Relaxed point defects in Hf6Zn6N (Fd-3m)

Each is one defect in a periodic cell, named by the atoms that it adds and removes. Nearby atoms may have rearranged, and its site needn't be the most stable one. Unless it was free, the lattice is the bulk crystal's, which may come from another functional.

One interstitial He atom (HeHf24N4Zn24), relaxed in r2SCAN with the lattice free:
53
Lattice="-5.9448 -0.0117 5.9448 5.9692 0 5.9692 0.0118 11.9476 -0.0118" pbc="T T T"
Zn 0.004 11.922 -0.001
Hf -0.76 7.427 1.474
Hf 1.503 9.718 1.49
Hf -1.469 10.425 2.193
Zn 0.527 0.488 2.467
Zn 0.017 2.952 2.977
Zn 2.995 11.922 2.989
Zn -2.462 3.456 3.476
Zn -0.498 5.428 3.492
Hf 1.52 7.427 3.753
Hf 2.173 4.442 4.334
Hf -1.444 8.135 4.437
Hf -1.468 0.738 4.462
Hf 4.484 2.179 4.479
N 4.446 4.485 4.517
Hf 4.477 6.734 4.486
Hf -3.731 10.403 4.469
N -1.463 10.406 4.456
Hf 0.801 10.425 4.462
Hf 1.501 1.449 5.193
Hf -4.437 7.446 5.158
Zn -2.416 5.419 5.41
Zn 3.523 11.417 5.44
Zn -0.483 3.456 5.456
Zn -2.951 2.943 5.945
Zn 0.062 5.908 5.968
Zn 3.005 8.999 5.958
He 2.69 4.325 6.273
Zn -3.481 0.469 6.474
Zn -5.405 2.41 6.46
Zn 2.49 6.634 6.473
Zn 0.532 8.415 6.472
Hf -1.475 10.403 6.724
Hf 4.629 4.442 6.79
Hf -0.787 1.413 7.436
Hf -4.407 5.187 7.401
N -4.431 7.443 7.425
Hf -2.164 7.446 7.431
Hf 1.522 11.115 7.441
N 1.48 1.398 7.483
Hf 3.77 1.449 7.462
Hf 1.348 3.629 7.615
Hf -1.508 4.444 8.164
Zn -3.466 2.41 8.399
Zn 0.543 6.436 8.42
Zn 2.491 8.415 8.431
Zn 2.995 5.908 8.901
Zn 0.027 8.909 8.936
Zn -2.427 9.443 9.438
Zn -0.487 11.374 9.45
Hf 1.527 1.413 9.75
Hf 0.799 4.444 10.471
Zn -0.475 9.443 11.39
